Relaxed crystal structures

AsSeS (C2/m), relaxed in vdW-DF-cx:
{"group": "C2/m", "cell": {"a": 10.374, "b": 3.765, "c": 8.564, "beta": 128.62}, "sites": [["As", "4i", 0.2289, 0, 0.1696], ["Se", "4i", 0.4404, 0, 0.131], ["S", "4i", 0.1233, 0, 0.5609]]}

Hg3SeS2 (Cc), relaxed in vdW-DF-cx:
{"group": "Cc", "cell": {"a": 7.335, "b": 12.709, "c": 7.334, "beta": 109.51}, "sites": [["Hg", "4a", 0, 0.0826, 0], ["Hg", "4a", 0.0129, 0.2435, 0.5027], ["Hg", "4a", 0.0145, 0.4095, 0.0142], ["Se", "4a", 0.3848, 0.0846, 0.1297], ["S", "4a", 0.3834, 0.2531, 0.6316], ["S", "4a", 0.3842, 0.4174, 0.1302]]}

Ag2CdSiSe2S2 (C2), relaxed in vdW-DF-cx:
{"group": "C2", "cell": {"a": 12.859, "b": 5.637, "c": 5.683, "beta": 115.12}, "sites": [["Ag", "4c", 0.2468, 0, 0.2905], ["Cd", "2a", 0, 0.556, 0], ["Si", "2b", 0, 0.0495, 0.5], ["Se", "4c", 0.1262, 0.813, 0.8298], ["S", "4c", 0.1059, 0.2559, 0.3701]]}

Cd3Se2S (Cc), relaxed in vdW-DF-cx:
{"group": "Cc", "cell": {"a": 7.367, "b": 12.766, "c": 7.363, "beta": 109.43}, "sites": [["Cd", "4a", 0, 0.0778, 0], ["Cd", "4a", 0.0029, 0.2435, 0.5128], ["Cd", "4a", 0.0163, 0.4165, 0.0135], ["Se", "4a", 0.3805, 0.0842, 0.1335], ["Se", "4a", 0.382, 0.2522, 0.6331], ["S", "4a", 0.3813, 0.4188, 0.1341]]}

BiInSeS2 (P21/m), relaxed in vdW-DF-cx:
{"group": "P2_1/m", "cell": {"a": 6.606, "b": 3.97, "c": 9.903, "beta": 91.95}, "sites": [["Bi", "2e", 0.1132, 0.25, 0.356], ["In", "2e", 0.7357, 0.25, 0.9848], ["Se", "2e", 0.0776, 0.25, 0.8427], ["S", "2e", 0.4335, 0.25, 0.1481], ["S", "2e", 0.7523, 0.25, 0.4743]]}

BiInSeS2 (Pnma), relaxed in vdW-DF-cx:
{"group": "Pnma", "cell": {"a": 9.343, "b": 3.963, "c": 13.156}, "sites": [["In", "4c", 0.1545, 0.25, 0.0442], ["Bi", "4c", 0.4916, 0.75, 0.1516], ["S", "4c", 1.002, 0.75, 0.1147], ["S", "4c", 0.3418, 0.75, 0.9774], ["Se", "4c", 0.3021, 0.25, 0.2189]]}

BiInS3 (P21/m), relaxed in vdW-DF-cx:
{"group": "P2_1/m", "cell": {"a": 6.525, "b": 3.883, "c": 9.732, "beta": 93.02}, "sites": [["Bi", "2e", 0.1089, 0.25, 0.3515], ["In", "2e", 0.7429, 0.25, 0.9917], ["S", "2e", 0.072, 0.25, 0.8503], ["S", "2e", 0.4306, 0.25, 0.1507], ["S", "2e", 0.7449, 0.25, 0.4768]]}

BiInS3 (Pnma), relaxed in vdW-DF-cx:
{"group": "Pnma", "cell": {"a": 9.283, "b": 3.904, "c": 13.038}, "sites": [["In", "4c", 0.158, 0.25, 0.044], ["Bi", "4c", 0.4872, 0.75, 0.1551], ["S", "4c", 1.003, 0.75, 0.1162], ["S", "4c", 0.3406, 0.75, 0.976], ["S", "4c", 0.3058, 0.25, 0.2115]]}

Y2SeS2 (Immm), relaxed in vdW-DF-cx:
{"group": "Immm", "cell": {"a": 3.995, "b": 5.358, "c": 12.532}, "sites": [["Y", "4i", 0, 0, 0.1614], ["Se", "2b", 0, 0.5, 0.5], ["S", "4j", 0.5, 0, 0.3079]]}

Y2SeS2 (Pnma), relaxed in vdW-DF-cx:
{"group": "Pnma", "cell": {"a": 10.686, "b": 3.912, "c": 10.502}, "sites": [["Y", "4c", 0.988, 0.25, 0.3188], ["Y", "4c", 0.3, 0.25, 0.5067], ["S", "4c", 0.2276, 0.25, 0.1966], ["Se", "4c", 0.0467, 0.25, 0.8736], ["S", "4c", 0.8815, 0.25, 0.5568]]}

Y2SeS2 (Pnma), relaxed in r2SCAN:
{"group": "Pnma", "cell": {"a": 10.749, "b": 3.941, "c": 10.722}, "sites": [["Y", "4c", 0.9909, 0.25, 0.317], ["Y", "4c", 0.3019, 0.25, 0.5093], ["S", "4c", 0.2273, 0.25, 0.1927], ["Se", "4c", 0.0479, 0.25, 0.8721], ["S", "4c", 0.8828, 0.25, 0.5552]]}

Hg3SeS2 (C2), relaxed in vdW-DF-cx:
{"group": "C2", "cell": {"a": 7.301, "b": 4.156, "c": 9.539, "beta": 89.26}, "sites": [["Hg", "2a", 0, 0.72, 0], ["Hg", "4c", 0.3466, 0.6642, 0.3276], ["Se", "2b", 0, 0.5391, 0.5], ["S", "4c", 0.2506, 0.7523, 0.8358]]}
